Relaxed structures: Ba3SiCl2

Films of Ba3SiCl2 with (100) faces were cut to different thicknesses. Each has the bulk's composition, and bare surfaces. Indices refer to the conventional cell of the ordered crystal (Immm). On the cubic axes of the simpler crystal in which Si and Cl aren't told apart, (100) is of the type {110}. The in-plane lattice was held at the bulk's, and all atoms relaxed.

The (100) surface of Ba3SiCl2 (Immm), 4.7 Å film, relaxed in r2SCAN:
12
Lattice="13.8885 0 0 0 6.5611 0 0 0 15.3458" pbc="T T F"
Ba 2.384 3.281 6.52
Ba 11.505 3.281 6.52
Cl 2.433 0 6.598
Cl 11.455 0 6.598
Ba 6.944 3.281 6.806
Si 6.944 0 7.059
Si 0 3.281 8.287
Ba 0 0 8.54
Cl 4.511 3.281 8.748
Cl 9.378 3.281 8.748
Ba 4.56 0 8.825
Ba 9.328 0 8.825

The (100) surface of Ba3SiCl2 (Immm), 4.7 Å film, relaxed in PBEsol:
12
Lattice="13.5616 0 0 0 6.4265 0 0 0 15.3458" pbc="T T F"
Ba 2.336 3.213 6.539
Ba 11.225 3.213 6.539
Cl 2.346 0 6.621
Cl 11.216 0 6.621
Ba 6.781 3.213 6.745
Si 6.781 0 7.007
Si 0 3.213 8.339
Ba 0 0 8.601
Cl 4.435 3.213 8.725
Cl 9.127 3.213 8.725
Ba 4.444 0 8.807
Ba 9.117 0 8.807

The (100) surface of Ba3SiCl2 (Immm), 7.0 Å film, relaxed in r2SCAN:
18
Lattice="13.8885 0 0 0 6.5611 0 0 0 17.6917" pbc="T T F"
Cl 2.087 0 6.399
Cl 11.801 0 6.399
Ba 2.151 3.281 6.486
Ba 11.738 3.281 6.486
Ba 6.944 3.281 6.869
Si 6.944 0 7.607
Ba 0 0 8.846
Ba 4.076 0 8.846
Ba 9.813 0 8.846
Si 0 3.281 8.846
Cl 4.266 3.281 8.846
Cl 9.622 3.281 8.846
Si 6.944 0 10.084
Ba 6.944 3.281 10.823
Ba 2.151 3.281 11.205
Ba 11.738 3.281 11.205
Cl 2.087 0 11.293
Cl 11.801 0 11.293

The (100) surface of Ba3SiCl2 (Immm), 7.0 Å film, relaxed in PBEsol:
18
Lattice="13.5616 0 0 0 6.4265 0 0 0 17.6917" pbc="T T F"
Cl 2.035 0 6.392
Cl 11.527 0 6.392
Ba 2.13 3.213 6.55
Ba 11.431 3.213 6.55
Ba 6.781 3.213 6.887
Si 6.781 0 7.624
Ba 0 0 8.846
Ba 3.925 0 8.846
Ba 9.637 0 8.846
Si 0 3.213 8.846
Cl 4.197 3.213 8.846
Cl 9.365 3.213 8.846
Si 6.781 0 10.068
Ba 6.781 3.213 10.805
Ba 2.13 3.213 11.142
Ba 11.431 3.213 11.142
Cl 2.035 0 11.299
Cl 11.527 0 11.299

The (100) surface of Ba3SiCl2 (Immm), 9.4 Å film, relaxed in r2SCAN:
24
Lattice="13.8885 0 0 0 6.5611 0 0 0 20.0375" pbc="T T F"
Ba 6.944 3.281 6.408
Si 6.944 0 6.591
Cl 2.259 0 6.737
Cl 11.63 0 6.737
Ba 2.32 3.281 6.665
Ba 11.569 3.281 6.665
Si 0 3.281 8.64
Ba 4.754 0 8.757
Ba 9.135 0 8.757
Cl 4.59 3.281 8.779
Cl 9.299 3.281 8.779
Ba 0 0 8.887
Ba 6.944 3.281 11.151
Cl 2.355 0 11.259
Cl 11.534 0 11.259
Ba 2.19 3.281 11.28
Ba 11.698 3.281 11.28
Si 6.944 0 11.398
Cl 4.685 3.281 13.301
Cl 9.203 3.281 13.301
Ba 4.624 0 13.372
Ba 9.264 0 13.372
Si 0 3.281 13.447
Ba 0 0 13.63

The (100) surface of Ba3SiCl2 (Immm), 9.4 Å film, relaxed in PBEsol:
24
Lattice="13.5616 0 0 0 6.4265 0 0 0 20.0375" pbc="T T F"
Si 6.781 0 6.642
Ba 6.781 3.213 6.551
Cl 2.185 0 6.714
Cl 11.377 0 6.714
Ba 2.275 3.213 6.701
Ba 11.287 3.213 6.701
Si 0 3.213 8.717
Ba 4.574 0 8.794
Ba 8.988 0 8.794
Cl 4.496 3.213 8.788
Cl 9.066 3.213 8.788
Ba 0 0 8.878
Cl 2.285 0 11.249
Cl 11.277 0 11.249
Ba 2.207 3.213 11.243
Ba 6.781 3.213 11.16
Ba 11.354 3.213 11.243
Si 6.781 0 11.32
Ba 4.506 0 13.336
Ba 9.055 0 13.336
Cl 4.596 3.213 13.323
Cl 8.965 3.213 13.323
Si 0 3.213 13.395
Ba 0 0 13.486

The (100) surface of Ba3SiCl2 (Immm), 11.7 Å film, relaxed in r2SCAN:
30
Lattice="13.8885 0 0 0 6.5611 0 0 0 22.3833" pbc="T T F"
Ba 6.944 3.281 6.368
Si 6.944 0 6.453
Cl 2.247 0 6.673
Cl 11.641 0 6.673
Ba 2.344 3.281 6.659
Ba 11.544 3.281 6.659
Ba 4.803 0 8.741
Ba 9.085 0 8.741
Si 0 3.281 8.691
Ba 0 0 8.808
Cl 4.568 3.281 8.818
Cl 9.32 3.281 8.818
Cl 2.27 0 11.192
Si 6.944 0 11.192
Cl 11.618 0 11.192
Ba 2.19 3.281 11.192
Ba 6.944 3.281 11.192
Ba 11.698 3.281 11.192
Ba 0 0 13.575
Ba 4.803 0 13.642
Ba 9.085 0 13.642
Cl 4.568 3.281 13.565
Cl 9.32 3.281 13.565
Si 0 3.281 13.693
Cl 2.247 0 15.71
Cl 11.641 0 15.71
Ba 2.344 3.281 15.724
Ba 11.544 3.281 15.724
Si 6.944 0 15.931
Ba 6.944 3.281 16.015

The (100) surface of Ba3SiCl2 (Immm), 11.7 Å film, relaxed in PBEsol:
30
Lattice="13.5616 0 0 0 6.4265 0 0 0 22.3833" pbc="T T F"
Ba 6.781 3.213 6.604
Cl 2.191 0 6.684
Si 6.781 0 6.652
Cl 11.371 0 6.684
Ba 2.303 3.213 6.726
Ba 11.259 3.213 6.726
Si 0 3.213 8.741
Ba 0 0 8.841
Ba 4.566 0 8.844
Ba 8.995 0 8.844
Cl 4.482 3.213 8.867
Cl 9.08 3.213 8.867
Cl 2.213 0 11.192
Si 6.781 0 11.192
Cl 11.349 0 11.192
Ba 2.168 3.213 11.192
Ba 6.781 3.213 11.192
Ba 11.394 3.213 11.192
Ba 0 0 13.542
Ba 4.566 0 13.539
Ba 8.995 0 13.539
Cl 4.482 3.213 13.517
Cl 9.08 3.213 13.517
Si 0 3.213 13.642
Cl 2.191 0 15.699
Si 6.781 0 15.731
Cl 11.371 0 15.699
Ba 2.303 3.213 15.657
Ba 11.259 3.213 15.657
Ba 6.781 3.213 15.78
